Relaxed crystal structures

Ba4Sc2Si2O11 (R-3m), relaxed in r2SCAN:
{"group": "R-3m", "cell": {"a": 5.731, "c": 28.983}, "sites": [["Ba", "3a", 0, 0, 0], ["Ba", "3b", 0, 0, 0.5], ["Ba", "6c", 0, 0, 0.2467], ["Sc", "6c", 0, 0, 0.1267], ["Si", "6c", 0, 0, 0.39], ["O", "6c", 0, 0, 0.335], ["O", "9d", 0.5, 0, 0.5], ["O", "18h", 0.1788, 0.8212, 0.0788]]}

Ba2ScO2(BO3) (Ima2), relaxed in r2SCAN:
{"group": "Ima2", "cell": {"a": 14.152, "b": 5.989, "c": 5.943}, "sites": [["Ba", "8c", 0.1286, -0.006, 0.5], ["Sc", "4a", 0, 0, 0.0058], ["B", "4b", 0.25, 0.9726, 0.9618], ["O", "8c", 0.9923, 0.2521, 0.2563], ["O", "8c", 0.1625, 0.0593, 0.0294], ["O", "4b", 0.25, 0.8059, 0.8033]]}

Ba2ScGaO5 (Imma), relaxed in LDA:
{"group": "Imma", "cell": {"a": 5.806, "b": 15.106, "c": 5.957}, "sites": [["Ba", "8h", 0, 0.1184, 0.5024], ["Sc", "4a", 0, 0, 0], ["Ga", "4e", 0, 0.25, 0.0597], ["O", "4c", 0.25, 0.25, 0.25], ["O", "8g", 0.25, 0.0107, 0.25], ["O", "8h", 0, 0.1414, 0.9336]]}

Ba2ScInO5 (Ima2), relaxed in LDA:
{"group": "Ima2", "cell": {"a": 16.349, "b": 5.93, "c": 5.827}, "sites": [["Ba", "8c", 0.1074, 0.0114, 0.5], ["Sc", "4a", 0, 0, 0.0034], ["In", "4b", 0.25, 0.9412, 0.9748], ["O", "8c", 0.9936, 0.2537, 0.2507], ["O", "8c", 0.1329, 0.0443, 0.0205], ["O", "4b", 0.25, 0.8739, 0.6262]]}

Ra2ScAlO5 (Imma), relaxed in r2SCAN:
{"group": "Imma", "cell": {"a": 5.915, "b": 15.407, "c": 6.156}, "sites": [["Ra", "8h", 0, 0.121, 0.5128], ["Sc", "4a", 0, 0, 0], ["Al", "4e", 0, 0.25, 0.0841], ["O", "4c", 0.25, 0.25, 0.25], ["O", "8g", 0.25, 0.0064, 0.25], ["O", "8h", 0, 0.1474, 0.9574]]}

Ra2ScGaO5 (Cmcm), relaxed in r2SCAN:
{"group": "Cmcm", "cell": {"a": 7.739, "b": 12.514, "c": 5.945}, "sites": [["Ra", "8g", 0.2453, 0.3802, 0.25], ["Sc", "4c", 0, 0.1152, 0.25], ["Ga", "4c", 0, 0.671, 0.25], ["O", "4a", 0, 0, 0], ["O", "8f", 0, 0.2386, 0.0009], ["O", "8g", 0.2098, 0.6014, 0.25]]}

Ba2ScGaO5 (Cmcm), relaxed in r2SCAN:
{"group": "Cmcm", "cell": {"a": 7.657, "b": 12.269, "c": 5.874}, "sites": [["Ba", "8g", 0.25, 0.3797, 0.25], ["Sc", "4c", 0, 0.1157, 0.25], ["Ga", "4c", 0, 0.6663, 0.25], ["O", "4a", 0, 0, 0], ["O", "8f", 0, 0.2422, 0.0029], ["O", "8g", 0.2108, 0.5957, 0.25]]}
